Relaxed surfaces of ScPdAs (F-43m)

Miller indices refer to the conventional cell with roughly a = 6.1 Å. A slab's termination, or an adsorbate's site, needn't be the most stable one. Unless it was free, the lattice is the bulk crystal's, which may come from another functional.

A (100) slab (10 As, 10 Pd and 10 Sc atoms), relaxed in r2SCAN:
30
Lattice="6.0958 0 0 0 6.0958 0 0 0 30.1395" pbc="T T F"
Pd 1.524 4.572 7.934
As 3.122 0.075 8.939
As 6.021 2.973 8.939
Sc 5.928 0.168 9.028
Sc 3.216 2.88 9.028
Pd 1.524 1.524 10.535
Pd 4.572 4.572 10.535
As 6.092 0.003 12.025
Sc 0.001 3.049 12.017
As 3.051 3.045 12.025
Sc 3.047 6.095 12.017
Pd 4.572 1.524 13.544
Pd 1.524 4.572 13.544
Sc 0 0 15.07
As 3.048 0 15.07
As 0 3.048 15.07
Sc 3.048 3.048 15.07
Pd 1.524 1.524 16.595
Pd 4.572 4.572 16.596
Sc 3.047 0.001 18.122
Sc 0.001 3.047 18.122
As 3.051 3.051 18.115
As 6.092 6.093 18.115
Pd 4.572 1.524 19.605
Pd 1.524 4.572 19.605
Sc 3.216 3.216 21.112
Sc 5.928 5.928 21.112
As 6.021 3.122 21.201
As 3.122 6.021 21.201
Pd 1.524 1.524 22.206

A (100) slab (5 As, 5 Pd and 5 Sc atoms), relaxed in r2SCAN with the first 6 atoms held:
15
Lattice="4.3104 0 0 0 4.3104 0 0 0 28.6155" pbc="T T F"
Sc 0 0 12.022
As 2.155 2.155 12.022
Pd 0 2.155 13.546
As 0 0 15.07
Sc 2.155 2.155 15.07
Pd 2.155 0 16.594
Pd 0 2.155 7.627
As 0 0 8.887
Sc 2.155 2.155 9.038
Pd 2.155 0 10.53
Sc 0 0 18.127
As 2.155 2.155 18.105
Pd 0 2.155 19.603
Sc 2.155 2.155 21.11
As 0 0 21.186

A (110) slab (7 As, 7 Pd and 7 Sc atoms), relaxed in r2SCAN:
21
Lattice="4.3104 0 0 0 6.0958 0 0 0 27.8311" pbc="T T F"
As 0 3.11 7.415
Pd 2.155 1.512 7.538
Sc 0 6.042 7.535
Sc 2.155 3.045 9.556
As 2.155 6.073 9.574
Pd 0 4.607 9.672
Pd 2.155 1.518 11.746
Sc 0 0.021 11.782
As 0 3.04 11.768
Sc 2.155 3.033 13.916
Pd 0 4.571 13.916
As 2.155 6.089 13.916
Sc 0 0.021 16.049
Pd 2.155 1.518 16.085
As 0 3.04 16.064
Pd 0 4.607 18.159
Sc 2.155 3.045 18.275
As 2.155 6.073 18.257
Pd 2.155 1.512 20.293
Sc 0 6.042 20.296
As 0 3.11 20.416

A (311) slab (18 As, 18 Pd and 18 Sc atoms), relaxed in r2SCAN with the first 26 atoms held:
54
Lattice="7.4658 0 0 2.4886 8.2537 0 0 0 31.4415" pbc="T T F"
As 3.733 3.377 12.045
As 4.977 7.503 12.045
Sc 4.977 0.75 12.964
Sc 6.221 4.877 12.964
Pd 2.489 1.501 13.423
Pd 3.733 5.628 13.423
As 7.466 2.251 13.883
As 8.71 6.378 13.883
Sc 2.489 3.752 14.802
Sc 3.733 7.879 14.802
Pd 6.221 0.375 15.261
Pd 7.466 4.502 15.261
As 3.733 1.126 15.721
As 4.977 5.252 15.721
Sc 6.221 2.626 16.64
Sc 7.466 6.753 16.64
Pd 3.733 3.377 17.099
Pd 4.977 7.503 17.099
As 0 0 17.559
As 1.244 4.127 17.559
Sc 2.489 1.501 18.478
Sc 3.733 5.628 18.478
Pd 7.466 2.251 18.937
Pd 8.71 6.378 18.937
As 4.977 3.001 19.397
As 6.221 7.128 19.397
Sc 0.154 0.027 7.698
Pd 4.909 0.837 8.215
Pd 5.96 4.87 8.155
As 3.587 5.804 8.187
As 2.412 1.448 8.279
Pd 1.919 3.944 8.848
Sc 4.421 3.234 9.425
Sc 6.11 7.11 9.381
Pd 3.683 7.881 9.929
As 6.242 0.383 10.217
As 7.364 4.507 10.201
Sc 1.315 2.098 10.995
Sc 2.438 5.766 10.982
Pd 6.21 2.611 11.564
Pd 7.49 6.752 11.594
Sc 7.493 4.513 20.337
Sc 6.207 0.359 20.353
Pd 3.678 1.136 20.708
Pd 4.991 5.256 20.677
As 2.555 5.984 21.294
As 1.281 1.866 21.408
Sc 3.81 3.393 22.133
Sc 5.151 7.415 22.217
Pd 8.694 4.156 22.529
Pd 2.522 8.225 22.512
As 4.866 0.786 23.016
As 6.104 4.9 23.033
Sc 6.819 2.432 23.441

A (331) slab (20 As, 20 Pd and 20 Sc atoms), relaxed in r2SCAN with the first 24 atoms held:
60
Lattice="8.6207 0 0 2.1552 9.3942 0 0 0 28.1855" pbc="T T F"
As 4.31 3.955 11.645
As 8.621 3.955 11.645
Pd 2.155 2.472 11.995
Pd 6.466 2.472 11.995
Sc 4.31 0.989 12.345
Sc 8.621 0.989 12.345
As 2.155 7.417 13.044
As 6.466 7.417 13.044
Pd 4.31 5.933 13.393
Pd 8.621 5.933 13.393
Sc 2.155 4.45 13.743
Sc 6.466 4.45 13.743
As 2.155 1.483 14.442
As 6.466 1.483 14.442
Pd 0 0 14.792
Pd 4.31 0 14.792
Sc 4.31 7.911 15.142
Sc 8.621 7.911 15.142
As 4.31 4.944 15.841
As 8.621 4.944 15.841
Pd 2.155 3.461 16.19
Pd 6.466 3.461 16.19
Sc 4.31 1.978 16.54
Sc 8.621 1.978 16.54
As 4.312 2.771 7.595
As 8.622 2.76 7.757
Pd 2.137 1.541 8.078
Pd 6.486 1.548 8.086
Pd 4.316 5.303 8.267
Sc 2.15 9.295 8.271
Sc 6.472 9.353 8.287
As 2.109 6.525 8.774
As 6.514 6.547 8.763
Pd 8.617 4.902 9.154
Sc 2.388 3.762 9.528
Sc 6.231 3.771 9.53
As 2.157 0.422 10.3
As 6.464 0.431 10.311
Sc 4.312 6.684 10.721
Pd 2.181 8.377 10.671
Pd 6.441 8.378 10.672
Sc 8.619 6.848 10.893
As 2.161 8.426 17.269
As 6.459 8.425 17.279
Pd 4.323 6.939 17.557
Pd 8.607 6.949 17.556
Sc 2.153 5.475 17.897
Sc 6.466 5.472 17.972
As 6.462 2.384 18.535
As 2.157 2.471 18.781
Pd 4.295 0.952 19.046
Pd 8.635 0.971 19.034
Sc 4.302 8.841 19.384
Sc 8.63 8.839 19.395
Sc 4.579 3.431 20.137
Sc 8.343 3.436 20.141
As 4.144 6.161 20.129
As 8.782 6.164 20.125
Pd 2.151 4.558 20.255
Pd 6.464 5.528 20.58
